Relaxed structures: amorphous SiO2/HfO2 with an oxide layer of 50% Gd and 50% Po

Each slab has the added oxide between SiO2 below and HfO2 above. Learned potentials melted, quenched and relaxed it. DFT then relaxed only its middle, for up to 12 steps.

A slab (Gd4Hf24O110Po4Si24), relaxed in r2SCAN:
166
Lattice="10.5 0 0 0 10.5 0 0 0 30" pbc="T T F"
O 1.272 0.677 5.549
O 3.287 2.171 5.516
O 3.533 9.895 5.46
O 3.229 7.18 5.809
O 9.991 2.781 5.903
O 2.45 4.68 6.026
Si 2.821 0.724 6.063
O 5.011 3.895 6.203
O 9.232 0.253 6.252
Si 0.002 1.269 6.31
O 7.404 2.807 6.359
Si 3.462 3.5 6.422
Si 3.416 8.642 6.49
Si 2.376 6.126 6.721
Si 8.826 3.444 6.83
O 8.62 5.064 6.929
O 0.836 6.633 6.883
Si 6.089 3.212 7.207
O 1.993 8.897 7.286
O 4.726 8.61 7.423
O 7.237 9.408 7.377
O 6.768 6.92 7.623
Si 8.752 9.887 7.551
O 3.221 0.674 7.669
O 9.786 8.64 7.724
Si 0.744 7.982 7.813
O 0.48 1.343 7.869
O 5.498 1.942 8.029
O 3.233 3.182 8.022
Si 7.53 5.58 8.045
Si 6.188 8.374 8.041
O 3.021 6.167 8.235
O 6.457 4.384 8.258
O 9.069 2.975 8.372
Si 3.953 1.817 8.571
O 8.807 0.345 8.87
Si 9.789 1.639 8.93
O 8.397 5.783 9.404
O 1.177 7.65 9.355
O 0.556 5.223 9.506
Si 1.888 6.165 9.481
O 6.197 8.536 9.638
O 3.89 1.621 10.163
O 10.421 1.905 10.377
Si 9.666 5.5 10.376
O 3.75 8.73 10.474
O 2.668 5.897 10.843
Si 5.235 8.193 10.934
O 5.198 6.556 11.104
O 4.519 3.959 11.183
O 9.461 4.21 11.315
O 9.825 6.823 11.289
Si 4.067 5.485 11.54
Si 4.126 2.417 11.587
Po 7.45 0.029 11.743
Si 9.779 2.661 11.705
Po 2.222 9.154 11.849
O 9.178 9.403 11.755
O 8.383 1.919 11.97
O 5.947 8.976 12.145
O 5.333 1.666 12.389
Si 9.62 7.956 12.441
O 2.814 2.381 12.481
O 0.312 2.581 12.928
O 3.849 5.552 13.122
O 0.625 8.229 13.099
O 3.412 8.456 13.125
O 8.51 7.517 13.481
O 7.125 0.337 13.711
Si 1.736 2.653 13.726
Si 5.823 1.38 14.009
Po 6.224 4.915 14.126
O 2.013 4.168 14.265
O 5.965 6.876 14.543
O 6.37 2.733 14.643
Si 3.14 5.271 14.593
O 4.717 0.573 14.832
O 1.88 1.638 14.908
Gd 4.769 8.711 14.962
O 7.883 5.158 15.189
O 2.537 6.606 15.203
O 4.485 4.753 15.434
Hf 1.143 8.074 15.49
Po 8.347 7.584 15.596
O 9.774 9.192 15.625
O 2.645 9.367 15.574
O 10.081 6.547 15.727
O 6.846 9.717 16.181
Gd 8.738 0.715 16.283
O 9.577 2.794 16.27
Gd 3.068 0.781 16.605
Hf 8.864 4.596 16.918
O 5.349 7.876 17.089
O 0.501 0.666 17.235
O 1.309 8.075 17.433
O 6.982 3.965 17.482
O 0.449 4.787 17.48
Si 6.081 9.268 17.579
Gd 5.492 5.608 17.701
Hf 0.583 2.683 17.795
O 2.588 2.822 17.793
O 8.069 6.403 17.754
O 4.876 10.304 18.005
O 7.732 1.19 18.16
Hf 1.131 6.298 18.569
Hf 0.734 9.677 18.612
O 9.086 3.535 18.725
O 3.211 6.271 18.685
O 7.191 9.035 18.741
O 2.48 10.479 18.912
Hf 6.968 2.729 19.138
O 5.001 3.624 19.131
O 10.176 7.621 19.245
O 9.775 10.478 19.509
O 0.936 2.712 19.749
O 6.021 6.586 19.675
Hf 8.216 7.148 19.722
Hf 3.089 3.511 19.778
Hf 7.934 0.067 20.098
Hf 4.182 0.155 20.087
O 6.018 1.004 20.069
O 0.866 5.221 20.168
Hf 4.241 6.893 20.397
Hf 9.937 3.861 20.514
O 8.536 5.404 20.743
O 3.651 8.79 20.726
O 3.341 1.838 20.776
O 8.307 2.104 20.756
O 3.401 5.186 20.943
O 8.128 8.749 20.947
O 4.522 0.084 22.507
O 9.773 0.075 22.522
O 4.523 3.582 22.508
O 9.775 3.576 22.524
O 4.524 7.083 22.504
O 9.775 7.078 22.525
O 1.995 0.079 22.703
O 7.247 0.088 22.714
O 1.997 3.582 22.706
O 7.249 3.584 22.713
O 1.994 7.081 22.701
O 7.251 7.086 22.713
Hf 3.114 1.831 22.989
Hf 8.365 1.834 23.008
Hf 3.113 5.333 22.988
Hf 8.366 5.334 23.009
Hf 3.113 8.831 22.986
Hf 8.365 8.837 23.007
Hf 0.533 0.077 24.101
Hf 5.774 0.086 24.096
Hf 0.534 3.578 24.103
Hf 5.775 3.585 24.096
Hf 0.533 7.079 24.103
Hf 5.775 7.086 24.093
O 1.685 1.828 24.52
O 4.484 1.838 24.464
O 6.926 1.838 24.531
O 9.743 1.828 24.477
O 1.681 5.332 24.521
O 4.482 5.338 24.462
O 6.923 5.336 24.526
O 9.738 5.327 24.482
O 1.682 8.826 24.521
O 4.483 8.836 24.46
O 6.923 8.837 24.526
O 9.738 8.835 24.48

A slab (Gd4Hf24O110Po4Si24), relaxed in r2SCAN:
166
Lattice="10.5 0 0 0 10.5 0 0 0 29" pbc="T T F"
O 6.418 1.572 5.093
O 6.151 4.342 5.118
O 4.098 6.416 5.094
O 1.29 6.825 5.138
O 9.166 7.465 5.238
O 8.534 3.008 5.265
O 7.341 9.453 5.399
O 0.769 2.7 5.664
Si 6.956 3.012 5.662
O 10.021 4.987 5.727
Si 5.498 5.743 5.726
O 6.619 6.899 5.67
O 4.811 10.078 5.657
Si 2.75 7.057 5.833
Si 6.309 0.128 5.852
Si 10.364 6.546 5.868
Si 7.791 7.989 5.952
O 2.642 0.963 6.122
Si 9.867 3.431 6.073
O 2.774 8.665 6.064
Si 3.431 10.082 6.486
Si 2.055 2.389 6.621
O 3.116 3.634 6.641
O 5.06 5.32 7.232
O 2.64 6.227 7.226
O 6.863 2.955 7.295
O 6.517 0.387 7.437
O 10.346 6.828 7.479
O 9.66 3.035 7.648
Si 3.524 4.917 7.585
O 8.091 8.083 7.56
O 3.594 10.123 8.093
O 1.585 2.335 8.179
Si 6.589 1.735 8.322
Si 9.029 7.041 8.399
O 8.13 5.674 8.573
O 5.123 2.213 8.792
Si 0.283 3.123 8.818
O 3.486 4.249 9.091
O 0.811 4.635 9.125
O 7.418 1.202 9.617
Si 3.752 10.484 9.655
Si 4.064 2.895 9.78
O 9.31 7.252 9.981
O 3.208 1.499 10.127
O 5.285 10.245 10.052
O 10.044 2.541 10.163
Si 8.253 5.949 10.285
O 2.92 6.693 10.425
O 2.885 9.429 10.521
Si 6.679 0.219 10.738
Po 1.243 5.544 10.921
O 9.309 4.88 10.985
O 7.428 3.328 11.114
O 4.792 3.356 11.15
Si 9.046 3.275 11.257
O 7.088 6.339 11.262
Si 3.12 8.035 11.342
O 7.445 9.473 11.311
O 2.082 3.98 11.758
Si 6.11 2.828 11.926
O 6.237 1.219 11.977
O 4.445 7.995 12.226
O 1.755 7.982 12.28
Po 1.765 1.613 12.625
Gd 6.561 8.009 12.627
O 9.484 2.8 12.708
O 0.683 10.4 13.091
O 5.946 3.37 13.439
Si 1.053 8.879 13.426
O 3.352 0.879 13.63
O 10.148 8.133 13.766
O 10.327 5.49 13.916
O 1.235 2.606 14.228
Po 4.399 4.931 14.245
O 6.084 6.098 14.369
O 6.981 9.488 14.367
Hf 10.024 3.633 14.539
O 2.069 8.814 14.719
Si 9.99 6.829 14.757
O 3.034 6.24 15.123
O 8.361 6.897 15.056
O 8.041 4.279 15.179
Gd 6.713 2.357 15.326
Hf 3.58 0.012 15.435
O 8.696 1.293 15.395
Si 7.314 5.708 15.467
Po 8.453 9.779 15.609
Si 2.865 7.733 15.738
O 4.31 8.516 15.662
O 4.999 4.018 15.889
O 5.226 0.935 16.041
O 0.293 7.169 16.081
O 0.326 4.029 16.225
O 2.127 0.582 16.48
O 6.738 5.874 16.965
O 2.372 7.938 17.273
O 7.254 9.823 17.341
O 6.733 2.638 17.644
Gd 5.535 7.916 17.662
Gd 0.439 1.075 17.823
O 9.335 2.665 17.932
O 4.344 6.038 17.93
O 9.931 9.454 17.919
Hf 5.381 4.309 18.029
O 9.389 6.129 17.976
O 4.389 9.797 17.956
Hf 5.556 0.932 18.125
O 4.279 2.564 18.051
Hf 0.019 4.357 18.101
Hf 0.417 7.593 18.122
O 1.382 5.763 18.619
O 1.399 3.042 18.663
O 7.147 7.883 19.209
Hf 8.424 9.618 19.345
O 1.916 0.638 19.381
Hf 8.101 2.59 19.409
O 6.893 4.508 19.392
O 7.062 0.772 19.468
Hf 2.992 2.416 19.536
Hf 8.145 6.167 19.505
Hf 3.075 6.303 19.46
Hf 3.082 9.551 19.483
O 1.778 8.043 19.65
O 9.518 0.857 19.889
O 9.441 4.348 19.947
O 4.036 4.373 19.854
O 9.578 7.83 19.926
O 4.368 7.879 19.881
O 4.391 0.849 19.96
O 3.135 2.612 21.556
O 8.385 2.612 21.559
O 3.135 6.114 21.556
O 8.385 6.113 21.559
O 3.136 9.612 21.556
O 8.386 9.61 21.558
O 0.413 2.609 21.759
O 5.664 2.611 21.754
O 0.413 6.109 21.757
O 5.664 6.11 21.753
O 0.414 9.61 21.756
O 5.664 9.612 21.753
Hf 4.553 0.862 22.041
Hf 9.803 0.857 22.043
Hf 4.552 4.362 22.039
Hf 9.801 4.358 22.044
Hf 4.551 7.861 22.039
Hf 9.801 7.859 22.044
Hf 1.889 2.609 23.143
Hf 7.138 2.61 23.144
Hf 1.889 6.108 23.144
Hf 7.138 6.11 23.144
Hf 1.89 9.608 23.143
Hf 7.137 9.61 23.143
O 3.186 0.861 23.513
O 8.435 0.859 23.516
O 3.184 4.361 23.512
O 8.434 4.362 23.517
O 3.185 7.861 23.515
O 8.434 7.861 23.518
O 0.744 0.858 23.569
O 5.993 0.862 23.566
O 0.743 4.359 23.572
O 5.993 4.362 23.567
O 0.745 7.859 23.568
O 5.993 7.861 23.565

A slab (Gd4Hf24O110Po4Si24), relaxed in r2SCAN:
166
Lattice="10.5 0 0 0 10.5 0 0 0 29" pbc="T T F"
O 2.559 4.74 5.02
O 4.433 6.752 5.034
O 5.259 4.156 5.09
O 10.474 4.151 5.357
Si 4.066 5.213 5.468
O 2.59 8.597 5.467
O 5.133 9.379 5.53
O 5.955 1.586 5.575
O 10.284 9.016 5.745
O 7.864 3.404 5.768
Si 4.122 8.143 5.873
Si 6.244 3.152 5.954
Si 1.242 4.993 5.972
O 0.971 6.608 6.003
O 7.634 10.082 6.031
Si 6.064 0.06 6.188
Si 1.165 8.214 6.174
Si 9.262 3.897 6.432
Si 8.955 9.348 6.67
O 3.843 5.244 7.067
O 9.126 5.378 7.074
O 8.441 7.936 7.244
O 5.896 3.523 7.5
O 1.379 4.453 7.523
O 4.256 7.725 7.471
O 9.848 2.943 7.647
O 5.434 0.229 7.688
O 1.408 8.662 7.707
O 6.817 6.023 7.848
Si 8.358 6.497 7.924
O 9.446 10.3 7.885
Si 3.867 6.323 8.261
Si 0.545 3.571 8.621
Si 6.134 4.733 8.561
Si 6.181 0.079 9.142
O 2.567 6.731 9.117
Si 8.556 0.002 9.241
O 7.423 1.216 9.233
O 4.838 5.493 9.25
Si 1.715 8.109 9.179
O 7.327 9.372 9.248
O 1.66 2.796 9.49
O 8.679 6.614 9.502
O 10.1 4.341 9.662
O 6.92 4.222 9.879
O 0.387 7.729 9.971
O 2.418 9.29 10.024
O 5.133 10.437 10.343
O 9.546 10.498 10.513
Si 9.624 7.088 10.704
Si 1.906 2.629 11.101
Si 9.909 4.29 11.244
O 1.741 1.061 11.335
Si 2.157 10.02 11.434
Si 6.993 4.454 11.486
O 3.311 3.065 11.709
O 10.026 5.848 11.678
O 9.032 8.233 11.697
O 0.63 3.389 11.835
O 8.48 3.742 11.829
O 7.102 6.008 11.938
Si 9.725 9.716 11.954
Si 5.146 10.058 11.966
O 0.841 9.408 12.198
O 5.814 3.718 12.298
O 5.75 8.569 12.252
O 3.505 9.899 12.328
O 3.74 5.443 12.447
O 5.878 0.71 12.751
Si 4.238 3.909 12.8
O 9.032 10.463 13.156
Po 7.026 7.406 13.453
Po 3.158 6.868 13.72
Gd 7.521 1.322 14.049
O 1.355 5.991 14.106
O 4.077 3.566 14.329
O 5.398 6.694 14.314
Po 10.121 4.327 14.369
Po 1.716 0.575 14.672
O 1.14 2.841 14.94
O 8.502 5.868 14.897
O 8.921 2.795 15.068
O 1.648 9.166 15.435
O 6.574 0.373 15.64
O 3.342 1.051 15.698
O 3.433 6.307 15.657
O 0.117 0.646 16.007
O 7.125 7.623 16.007
O 9.905 7.766 15.998
Si 8.56 6.879 16.243
O 10.384 4.615 16.348
Gd 1.295 6.438 16.393
O 4.458 8.835 16.402
Gd 3.512 3.57 16.521
Hf 5.23 7.049 16.566
Hf 4.979 0.21 16.659
Hf 10.342 2.529 16.761
Hf 0.29 9.357 17.07
O 5.091 5.158 17.394
O 4.896 2.154 17.491
O 1.671 2.302 17.605
O 2.168 5.034 17.727
O 8.627 6.396 17.801
O 9.019 9.376 17.947
O 1.28 7.843 18.055
O 9.112 1.919 18.154
O 5.356 7.369 18.605
O 1.293 10.258 18.675
O 5.374 10.484 18.67
Hf 5.203 2.087 19.423
Hf 5.263 5.344 19.399
Hf 1.585 1.612 19.456
O 6.473 3.687 19.48
O 3.783 3.763 19.488
Hf 1.948 4.918 19.646
Hf 8.724 7.356 19.577
Hf 8.736 10.424 19.608
O 0.574 3.464 19.712
Gd 8.657 3.223 19.919
Hf 1.514 8.479 19.923
Hf 5.295 8.925 19.861
O 7.395 8.874 19.962
O 0.224 6.385 20.145
O 3.44 1.291 20.204
O 7.182 1.274 20.195
O 3.446 6.216 20.227
O 7.128 6.224 20.221
O 3.396 8.915 20.174
O 10.049 8.862 20.189
O 10.27 1.127 20.304
O 1.749 4.926 21.823
O 5.25 4.926 21.823
O 8.751 4.926 21.822
O 1.75 10.175 21.825
O 5.249 10.175 21.824
O 8.752 10.175 21.825
O 1.75 2.2 22.017
O 5.25 2.201 22.019
O 8.748 2.201 22.016
O 1.749 7.452 22.015
O 5.25 7.452 22.018
O 8.749 7.452 22.016
Hf 3.499 1.086 22.307
Hf 6.999 1.086 22.308
Hf 10.498 1.086 22.306
Hf 3.499 6.337 22.305
Hf 6.999 6.337 22.306
Hf 10.499 6.336 22.305
Hf 1.75 3.672 23.406
Hf 5.25 3.673 23.406
Hf 8.75 3.673 23.406
Hf 1.75 8.922 23.407
Hf 5.251 8.922 23.408
Hf 8.751 8.922 23.408
O -0.001 2.525 23.829
O 3.5 2.525 23.832
O 6.999 2.524 23.835
O 3.499 4.966 23.779
O 7.001 4.966 23.779
O 10.499 4.967 23.779
O 0 7.774 23.831
O 3.499 7.774 23.831
O 7 7.774 23.833
O 0.001 10.217 23.782
O 3.5 10.216 23.783
O 6.999 10.215 23.782

A slab (Gd4Hf24O110Po4Si24), relaxed in r2SCAN:
166
Lattice="10.5 0 0 0 10.5 0 0 0 29" pbc="T T F"
O 8.712 0.802 5.296
O 0.924 1.578 5.411
O 3.571 0.845 5.463
O 9.361 3.34 5.538
O 3.072 6.178 5.452
O 2.744 3.464 5.552
O 8.337 8.736 5.738
O 6.132 10.405 5.695
Si 9.87 1.815 5.876
O 0.664 5.128 5.86
O 8.807 6.131 5.948
O 4.128 8.732 5.922
Si 2.43 1.911 5.98
Si 7.721 10.218 6.04
Si 2.249 4.91 6.101
Si 4.583 10.281 6.221
Si 9.651 4.77 6.282
Si 3.612 7.319 6.508
Si 8.448 7.494 6.778
O 4.711 6.505 7.387
O 9.931 1.533 7.48
O 7.008 7.413 7.472
O 2.352 7.602 7.518
O 2.51 1.845 7.607
O 2.392 4.998 7.726
O 7.852 10.403 7.652
O 4.439 0.126 7.824
O 9.295 4.494 7.855
O 7.606 2.42 8.149
O 9.434 7.773 8.056
O 6.715 4.896 8.236
Si 6.062 6.389 8.247
Si 8.604 1.15 8.333
Si 3.667 1.329 8.626
Si 7.96 3.932 8.607
Si 2.115 6.365 8.557
O 4.771 2.489 9.002
O 0.66 6.382 9.249
Si 9.815 7.216 9.509
O 5.906 6.963 9.743
O 9.089 0.808 9.842
O 3.203 6.477 9.767
O 3.072 0.572 9.911
O 8.488 6.403 10.036
O 8.436 3.678 10.111
Si 4.553 3.113 10.59
O 10.035 8.317 10.688
Si 7.144 7.054 10.755
O 3.065 3.783 10.919
O 5.824 4.092 10.936
O 2.507 8.599 11.046
O 0.905 0.261 11.134
O 0.292 4.329 11.118
Si 2.428 10.214 11.126
Si 9.881 0.716 11.253
Si 3.076 7.073 11.286
O 7.508 8.531 11.257
Si 9.369 3.635 11.387
O 4.816 1.935 11.65
Si 1.802 4.431 11.826
Si 8.999 8.652 11.927
O 9.772 2.168 11.981
O 1.963 6.056 11.956
O 6.859 6.171 12.048
Si 6.687 4.593 12.23
O 4.307 6.98 12.313
O 9.155 10.218 12.303
O 3.186 0.099 12.496
O 8.264 4.112 12.523
Si 4.375 1.146 12.984
O 9.237 7.669 13.166
O 1.598 3.77 13.263
O 5.586 0.305 13.613
O 5.883 4.465 13.628
O 3.689 1.965 14.179
Hf 4.985 6.545 14.211
O 6.646 7.589 14.406
Gd 10.456 3.18 14.571
O 3.397 5.373 14.872
O 3.567 7.953 14.879
O 8.421 2.304 14.996
Po 1.602 6.713 14.963
Gd 7.114 0.477 15.219
Po 8.576 7.538 15.167
O 0.323 8.322 15.319
Po 3.624 9.954 15.341
Po 7.102 3.939 15.516
O 0.248 5.206 15.636
Gd 3.284 3.41 15.739
O 8.483 9.384 15.75
O 1.19 2.195 15.943
O 5.796 2.454 15.929
O 5.76 5.561 15.991
O 5.438 9.572 16.07
O 1.847 6.912 17.041
O 2.479 10.074 17.021
Gd 0.448 9.082 17.465
O 7.117 0.527 17.621
O 9.956 0.571 17.723
O 4.478 3.85 17.738
O 9.744 3.858 17.691
O 1.852 3.961 17.672
O 7.07 3.957 17.663
O 9.702 7.173 17.673
O 7.033 7.477 17.666
Hf 0.524 2.265 17.881
Hf 0.499 5.554 17.91
O 4.543 7.461 17.858
O 4.634 0.529 17.981
Hf 5.801 5.814 18.026
Hf 5.833 9.181 18.073
Hf 5.834 2.167 18.171
O 2.082 1.911 19.104
Hf 3.138 0.199 19.238
Hf 8.53 0.424 19.205
Hf 8.432 7.46 19.233
O 1.994 9.009 19.249
Hf 3.168 3.905 19.257
Hf 8.444 3.942 19.291
Hf 3.131 7.364 19.271
O 1.966 5.731 19.391
O 7.28 5.688 19.447
O 7.32 2.199 19.515
O 7.29 9.239 19.453
O 9.748 9.152 19.617
O 9.838 2.226 19.706
O 4.507 5.602 19.674
O 9.816 5.594 19.68
O 4.542 9.15 19.729
O 4.55 2.301 19.766
O 3.392 3.904 21.345
O 8.646 3.922 21.345
O 8.649 7.422 21.343
O 3.391 0.417 21.354
O 8.643 0.411 21.353
O 3.397 7.393 21.351
O 5.915 0.414 21.548
O 0.668 3.915 21.547
O 5.92 3.913 21.532
O 0.676 7.416 21.543
O 5.922 7.41 21.534
O 0.67 0.413 21.559
Hf 4.8 2.165 21.835
Hf 10.057 2.165 21.837
Hf 4.801 5.66 21.829
Hf 10.056 5.668 21.83
Hf 4.808 9.159 21.832
Hf 10.056 9.163 21.842
Hf 2.141 0.411 22.942
Hf 7.388 0.415 22.933
Hf 2.14 3.911 22.934
Hf 7.385 3.917 22.925
Hf 2.14 7.407 22.936
Hf 7.39 7.413 22.925
O 3.43 2.164 23.311
O 8.676 2.172 23.299
O 3.43 5.651 23.305
O 8.677 5.672 23.296
O 3.432 9.155 23.299
O 8.68 9.164 23.308
O 0.989 2.166 23.367
O 6.238 2.17 23.358
O 0.987 5.666 23.363
O 6.235 5.664 23.354
O 0.992 9.158 23.372
O 6.241 9.161 23.357

A slab (Gd4Hf24O110Po4Si24), relaxed in r2SCAN:
166
Lattice="10.5 0 0 0 10.5 0 0 0 30" pbc="T T F"
O 4.519 5.859 5.456
O 6.736 7.377 5.595
O 4.384 8.617 5.557
O 4.951 3.143 5.79
O 8.844 5.83 5.933
O 5.227 0.574 5.992
Si 5.155 7.275 5.979
O 8.979 3.137 6.132
O 2.621 10.382 6.245
O 0.638 4.596 6.389
Si 4.517 4.554 6.447
Si 8.043 7.101 6.53
Si 4.161 9.939 6.464
O 8.569 0.456 6.638
Si 9.541 4.578 6.649
O 9.036 8.365 6.592
O 1.422 2.11 6.7
Si 5.426 1.963 6.807
O 3.075 4.313 7.14
Si 8.461 1.982 7.154
Si 1.598 0.597 7.28
Si 1.624 3.633 7.254
O 6.899 2.22 7.373
Si 9.264 9.726 7.428
O 0.322 10.137 7.473
O 5.689 4.797 7.554
O 5.017 7.252 7.605
O 7.51 6.721 8.027
O 4.37 9.854 8.104
O 4.508 1.939 8.161
O 9.303 4.631 8.282
Si 6.006 6.187 8.326
O 9.339 2.092 8.535
O 2.257 0.732 8.759
O 1.1 3.578 8.807
Si 3.866 0.668 8.945
O 8.564 9.489 8.895
Si 10.008 3.449 9.167
Po 1.241 6.641 9.518
O 5.843 6.379 9.896
O 4.277 0.606 10.509
Si 8.719 9.279 10.491
O 5.055 3.968 10.631
O 10.312 6.016 10.703
O 9.757 3.424 10.771
O 5.105 8.771 10.821
O 10.299 8.861 10.783
O 2.705 6.368 10.862
O 7.693 8.064 10.87
Si 6.162 7.536 10.989
O 2.486 9.273 11.003
Po 6.006 2.42 11.097
O 8.309 0.14 11.191
Si 3.967 9.726 11.572
Si 1.058 9.156 11.837
Hf 9.986 4.887 12.427
O 6.019 6.785 12.42
Si 2.241 6.414 12.464
O 1.326 7.748 12.65
O 0.657 10.47 12.627
Gd 9.415 1.264 12.676
O 7.529 2.915 12.676
O 1.393 5.072 12.765
O 3.58 0.168 12.898
O 5.169 2.273 13.073
O 4.574 8.716 13.218
O 3.58 6.276 13.349
O 7.205 0.576 13.578
O 10.169 3.247 13.646
Si 4.926 7.135 13.582
O 9.254 6.152 13.724
Si 6.636 2.114 13.854
Po 2.758 2.457 14.03
Si 3.718 9.84 14.422
Po 6.943 9.283 14.644
O 9.577 1.139 14.977
O 5.647 7.149 15.01
O 3.022 0.806 15.128
O 9.056 8.55 15.147
O 2.822 8.709 15.073
Si 10.127 2.65 15.217
O 3.897 3.513 15.225
Si 9.338 6.878 15.228
O 5.149 10.088 15.295
O 6.788 2.495 15.354
O 1.255 2.578 15.59
O 0.293 6.664 15.908
O 9.268 3.531 16.232
O 8.212 6.276 16.25
O 7.345 10.183 16.355
O 3.734 5.603 16.749
Si 4.044 4.021 16.822
Hf 9.441 9.997 16.821
O 0.888 10.143 16.796
Gd 2.377 7.437 16.874
O 5.646 3.972 17.146
Gd 6.118 6.228 17.091
Hf 2.161 1.087 17.178
Hf 7.497 2.757 17.235
O 3.732 0.073 17.549
Hf 5.622 10.276 17.702
O 8.985 1.314 17.82
O 3.111 3.042 17.756
Gd 9.999 5.37 17.814
O 5.938 8.327 17.916
O 9.14 8.671 18.178
O 6.271 1.612 18.428
O 7.901 4.242 18.477
O 1.079 6.759 18.539
O 0.424 3.566 18.729
O 3.563 7.606 18.803
O 1.454 1.206 19.014
O 6.078 6.066 19.467
Hf 10.11 1.58 19.615
Hf 2.105 3.24 19.825
O 9.035 6.171 19.773
O 5.496 10.119 19.79
Hf 5.379 8.013 19.932
O 2.501 5.049 20.228
Hf 7.528 5.05 20.225
Hf 2.189 6.974 20.228
Hf 9.197 8.361 20.156
O 9.51 10.35 20.202
Hf 5.683 1.564 20.497
O 3.99 2.45 20.73
O 7.132 2.971 20.902
O 7.317 8.104 20.912
O 0.47 7.915 21.008
O 0.532 2.639 21.063
O 3.848 7.874 21.147
O 2.133 1.292 22.692
O 5.625 1.29 22.694
O 9.12 1.29 22.695
O 2.129 6.548 22.668
O 5.623 6.543 22.672
O 9.121 6.545 22.669
O 2.13 3.818 22.878
O 5.625 3.816 22.888
O 9.126 3.815 22.883
O 2.132 9.075 22.866
O 5.634 9.073 22.869
O 9.13 9.073 22.867
Hf 0.38 7.958 23.146
Hf 3.881 7.956 23.148
Hf 0.378 2.704 23.175
Hf 3.877 2.7 23.18
Hf 7.375 2.702 23.181
Hf 7.38 7.955 23.15
Hf 2.133 0.034 24.27
Hf 5.632 0.034 24.273
Hf 9.13 0.034 24.272
Hf 2.129 5.296 24.257
Hf 5.625 5.296 24.264
Hf 9.127 5.296 24.259
O 0.379 1.329 24.645
O 0.377 6.588 24.618
O 3.875 6.588 24.625
O 7.375 6.589 24.627
O 3.879 1.328 24.654
O 7.375 1.33 24.655
O 0.379 4.149 24.693
O 3.874 4.146 24.7
O 7.377 4.149 24.698
O 0.381 9.386 24.684
O 3.883 9.384 24.684
O 7.384 9.385 24.689
